Computed properties of GdCoAl4 (Cmcm)

GdCoAl4 was derived from LaCoIn4 (Cmcm; itself a constructed crystal) by replacing In by Al, then replacing La by Gd.

Method
Structure relaxed by PBEsol in the program VASP. Also run on that structure: r2SCAN (VASP). Relaxed separately: the machine-learned potential PET-OMat-S.

Computing times, on virtual CPUs of a shared Intel Xeon server
Method | k-points | One run
PBEsol (VASP) | 7×5×7 | 7.2 min on 16 CPUs
r2SCAN (VASP) | 7×5×7 | 26 min on 12 CPUs
PET-OMat-S | n/a | under 1 s on 1 CPU
One run is the wall time to compute the 12-atom cell from scratch, at fixed geometry with those k-points, plus any analysis of its bands, orbitals and charges, which differs between methods.

PBEsol: Without U the 4f levels lie too near the Fermi level. r2SCAN: Without U the 4f levels lie too near the Fermi level. The density of states is a broadened average over interpolated bands, and can be 20% or more from the value at the Fermi level itself. The spins were started parallel, and another order may lie lower.

Properties
Formation energy (eV/atom): PBEsol gives −0.527, PET-OMat-S gives −0.507
Spin moment per atom (μB): PBEsol gives 1.17, r2SCAN gives 1.17
Volume per atom (Å³): PBEsol gives 16.90, PET-OMat-S gives 17.44
Bulk modulus (GPa): PET-OMat-S gives 87
Density of states within 0.4 eV of E_F (states/eV per atom): PBEsol gives 0.43, r2SCAN gives 0.37

It has no band gap in PBEsol.

Stability
At 0 K, PET-OMat-S finds no imaginary vibration in a supercell of 48 atoms.

Structure
data_GdCoAl4
_symmetry_space_group_name_H-M 'Cmcm'
_symmetry_Int_Tables_number 63
_cell_length_a 4.036
_cell_length_b 15.475
_cell_length_c 6.493
_cell_angle_alpha 90
_cell_angle_beta 90
_cell_angle_gamma 90
loop_
_atom_site_label
_atom_site_fract_x
_atom_site_fract_y
_atom_site_fract_z
Co1 0 0.2744 0.25
Al1 0 0 0
Al2 0 0.4219 0.25
Al3 0 0.1905 0.5527
Gd1 0 0.6189 0.25